Relaxed structures: Pm-3m NbO(100) on Pm-3m NiAl(110)

2 cells of NbO(100) on 3 of NiAl(110), with [010] along [1-10]; the film is strained by +1.8% and −4.0% in the plane and +0.7% along its normal. The learned potential PET-MAD placed the film on the substrate, for up to three pairs of terminations. DFT then relaxed up to 6 Å on each side of the interface, with the rest of the substrate held and the rest of the film rigid, and the same atoms of each slab alone.

The interface (18 Al, 18 Nb, 18 Ni and 18 O atoms), relaxed in r2SCAN+rVV10:
72
Lattice="0 4.0408 0 -8.5717 0 0 0 0 38.4" pbc="T T F"
Al -7.144 0.004 7.607
Al -4.286 0.004 7.607
Al -1.429 0.004 7.607
Ni -5.715 2.023 7.745
Ni -2.857 2.023 7.745
Ni 0 2.023 7.745
Al -7.144 2.02 9.668
Al -4.287 2.02 9.668
Al -1.429 2.02 9.668
Ni -5.715 4.04 9.722
Ni -2.858 4.04 9.722
Ni -0.001 4.04 9.722
Al -7.144 0 11.699
Al -4.286 0 11.699
Al -1.429 0 11.699
Ni -5.714 2.02 11.691
Ni -2.857 2.02 11.691
Ni 0 2.02 11.691
Ni -8.568 0.003 13.735
Ni -5.672 0.003 13.735
Ni -2.893 0.002 13.736
Al -7.112 2.023 13.705
Al -4.281 2.022 13.696
Al -1.451 2.023 13.709
Ni -8.556 2.025 15.647
Al -7.062 0.004 15.729
Al -1.495 0.004 15.726
Ni -5.621 2.024 15.704
Ni -2.945 2.024 15.712
Al -4.28 0.004 15.935
Ni -8.561 0.005 17.58
Al -7.167 2.026 17.63
Al -1.381 2.026 17.616
Al -4.277 2.026 17.91
Ni -5.968 0.006 18.308
Ni -2.586 0.006 18.27
Nb -8.514 0.008 20.016
Nb -4.243 0.007 20.275
Nb -6.37 2.029 20.273
Nb -2.119 2.029 20.264
O -8.53 2.029 20.479
O -4.243 2.028 20.562
O -8.524 0.008 22.372
Nb -6.418 0.008 22.394
O -4.238 0.008 22.408
Nb -2.056 0.008 22.39
O -6.401 2.028 22.398
O -2.076 2.028 22.393
Nb -8.526 0.007 24.504
Nb -4.232 0.007 24.494
O -8.521 2.028 24.467
Nb -6.379 2.029 24.49
O -4.235 2.028 24.457
Nb -2.091 2.029 24.486
Nb -6.372 0.009 26.533
Nb -2.086 0.009 26.533
O -8.518 0.007 26.603
O -4.232 0.007 26.603
O -6.386 2.03 26.613
O -2.1 2.03 26.613
O -8.519 2.028 28.624
O -4.233 2.028 28.624
Nb -8.529 0.007 28.831
Nb -4.243 0.007 28.831
Nb -6.376 2.021 28.798
Nb -2.09 2.021 28.798
Nb -6.372 0.013 30.714
Nb -2.086 0.013 30.714
O -8.527 0.008 30.83
O -4.241 0.008 30.83
O -6.387 2.03 30.867
O -2.101 2.03 30.867

The strained slab of Pm-3m NbO(100) alone (18 Nb and 18 O atoms), relaxed in r2SCAN+rVV10:
36
Lattice="0 4.0408 0 -8.5717 0 0 0 0 25.6" pbc="T T F"
O -8.437 2.041 7.352
O -4.151 2.041 7.352
Nb -6.295 2.038 7.746
Nb -2.009 2.038 7.746
Nb -8.439 0.019 7.897
Nb -4.153 0.019 7.897
Nb -6.293 0.019 9.74
Nb -2.007 0.019 9.74
O -8.437 0.018 9.9
O -4.151 0.018 9.9
O -6.3 2.039 9.875
O -2.014 2.039 9.875
O -8.438 2.039 11.891
O -4.152 2.039 11.891
Nb -6.296 2.039 12.002
Nb -2.01 2.039 12.002
Nb -8.442 0.018 12.086
Nb -4.157 0.018 12.086
O -8.439 0.017 14.128
Nb -6.293 0.019 14.057
O -4.153 0.017 14.128
Nb -2.007 0.019 14.057
O -6.307 2.04 14.137
O -2.021 2.04 14.137
O -8.44 2.038 16.148
O -4.154 2.038 16.148
Nb -6.297 2.031 16.322
Nb -2.011 2.031 16.322
Nb -8.45 0.018 16.355
Nb -4.164 0.018 16.355
Nb -6.293 0.023 18.239
Nb -2.007 0.023 18.239
O -8.448 0.018 18.355
O -4.162 0.018 18.355
O -6.308 2.041 18.392
O -2.022 2.041 18.392
